Relaxed crystal structures

WMo2O6 (P-31m), relaxed in r2SCAN:
{"group": "P-31m", "cell": {"a": 4.837, "c": 4.802}, "sites": [["W", "1a", 0, 0, 0], ["Mo", "2d", "1/3", "2/3", 0.5], ["O", "6k", 0.3188, 0, 0.2382]]}

CrWMoO6 (P312), relaxed in r2SCAN:
{"group": "P312", "cell": {"a": 4.933, "c": 4.479}, "sites": [["W", "1a", 0, 0, 0], ["Cr", "1d", "1/3", "2/3", 0.5], ["Mo", "1f", "2/3", "1/3", 0.5], ["O", "6l", 0.3158, -0.0093, 0.2472]]}

V2WO6 (P-31m), relaxed in r2SCAN:
{"group": "P-31m", "cell": {"a": 4.872, "c": 4.433}, "sites": [["V", "2c", "1/3", "2/3", 0], ["W", "1b", 0, 0, 0.5], ["O", "6k", 0.3239, 0, 0.2478]]}

WMoO3N (Pc), relaxed in r2SCAN:
{"group": "Pc", "cell": {"a": 4.701, "b": 5.658, "c": 5.157, "beta": 91.55}, "sites": [["Mo", "2a", 0, 0.1355, 0.25], ["W", "2a", 0.5174, 0.6383, 0.2173], ["O", "2a", 0.2447, 0.1313, 0.6052], ["O", "2a", 0.7525, 0.1449, 0.9122], ["O", "2a", 0.2754, 0.3832, 0.104], ["N", "2a", 0.7286, 0.3671, 0.4304]]}

WMoO4 (P-1), relaxed in r2SCAN:
{"group": "P-1", "cell": {"a": 4.829, "b": 5.682, "c": 4.784, "alpha": 92.04, "beta": 90.22, "gamma": 88.7}, "sites": [["Mo", "2i", -0.0014, 0.1059, 0.2539], ["W", "2i", 0.5109, 0.6155, 0.2261], ["O", "2i", 0.2438, 0.1411, 0.6071], ["O", "2i", 0.7447, 0.1451, 0.9063], ["O", "2i", 0.2454, 0.3563, 0.0992], ["O", "2i", 0.7245, 0.3668, 0.4116]]}
